Relaxed surfaces of InGeAsS (R3m)

Miller indices refer to the conventional cell with roughly a = 3.9 Å, c = 24.7 Å. A slab's termination, or an adsorbate's site, needn't be the most stable one. Unless it was free, the lattice is the bulk crystal's, which may come from another functional.

A (0001) slab (2 As, 2 Ge, 2 In and 2 S atoms), relaxed in r2SCAN with the first 4 atoms held:
8
Lattice="3.8234 0 0 -1.9117 3.3111 0 0 0 27.6315" pbc="T T F"
Ge 1.912 1.104 11.007
As 0 0 12.119
S 0 2.207 15.513
In 0 0 16.711
S 0 0 7.172
In 1.912 1.104 8.367
Ge 0 0 19.348
As 0 2.207 20.46

A (11-20) slab (7 As, 7 Ge, 7 In and 7 S atoms), relaxed in r2SCAN:
28
Lattice="6.6223 0 0 2.2074 8.343 0 0 0 25.8101" pbc="T T F"
S 4.483 7.159 6.922
As 2.144 3.982 7.351
In 0.384 0.112 7.579
Ge 6.862 2.731 7.666
In 5.495 8.247 8.896
Ge 3.215 2.574 9.03
S 7.698 7.088 9.037
As 5.35 3.845 9.148
Ge 6.554 2.646 10.995
As 2.155 3.696 10.975
S 4.384 7.184 10.952
In 8.767 8.328 10.988
Ge 3.238 2.614 12.905
As 5.427 3.763 12.905
S 7.687 7.128 12.905
In 5.469 8.328 12.905
Ge 6.554 2.646 14.816
As 2.155 3.696 14.835
In 8.767 8.328 14.822
S 4.384 7.184 14.858
As 5.35 3.845 16.662
Ge 3.215 2.574 16.78
S 7.698 7.088 16.773
In 5.495 8.247 16.914
Ge 6.862 2.731 18.144
In 0.384 0.112 18.231
As 2.144 3.982 18.459
S 4.483 7.159 18.888

A (1 0 -1 10) slab (7 As, 7 Ge, 7 In and 7 S atoms), relaxed in r2SCAN with the first 12 atoms held:
28
Lattice="3.8234 0 0 0 13.8356 0 0 0 28.2709" pbc="T T F"
As 0 3.782 11.163
Ge 1.912 2.231 11.385
In 0 11.834 11.493
S 1.912 11.992 13.114
As 1.912 6.423 13.16
Ge 0 4.872 13.381
In 1.912 0.64 13.49
S 0 0.798 15.111
As 0 9.065 15.157
Ge 1.912 7.514 15.378
In 0 3.281 15.486
S 1.912 3.439 17.108
As 0 12.249 7.24
In 0 4.994 8.253
Ge 1.912 11.166 8.309
S 1.912 6.798 8.473
As 1.912 1.235 9.149
Ge 0 13.499 9.412
In 1.912 8.887 9.69
S 0 9.294 11.272
Ge 0 10.049 17.388
In 1.912 5.938 17.533
As 1.912 11.593 17.576
S 0 6.042 19.186
In 0 8.534 19.505
Ge 1.912 11.577 20.06
S 1.912 9.31 20.92
As 0 12.666 21.064

A (01-18) slab (7 As, 7 Ge, 7 In and 7 S atoms), relaxed in r2SCAN with the first 12 atoms held:
28
Lattice="3.8234 0 0 0 12.1478 0 0 0 29.5506" pbc="T T F"
Ge 0 9.159 11.718
S 0 3.315 11.962
In 1.912 4.94 12.074
As 1.912 9.121 13.284
Ge 1.912 6.753 13.992
S 1.912 0.909 14.236
In 0 2.534 14.348
As 0 6.714 15.558
Ge 0 4.346 16.266
S 0 10.65 16.51
In 1.912 0.127 16.622
As 1.912 4.307 17.833
Ge 0 0.426 7.269
S 0 8.273 7.329
In 1.912 9.943 7.613
As 1.912 1.617 8.423
S 1.912 5.787 9.676
In 0 7.417 9.717
Ge 1.912 11.641 9.672
As 0 11.578 11.23
Ge 1.912 1.946 18.526
In 0 9.784 18.884
S 1.912 8.255 19.185
As 0 1.91 20.078
Ge 0 11.695 20.752
In 1.912 8.581 21.852
As 1.912 11.27 22.203
S 0 7.394 22.663
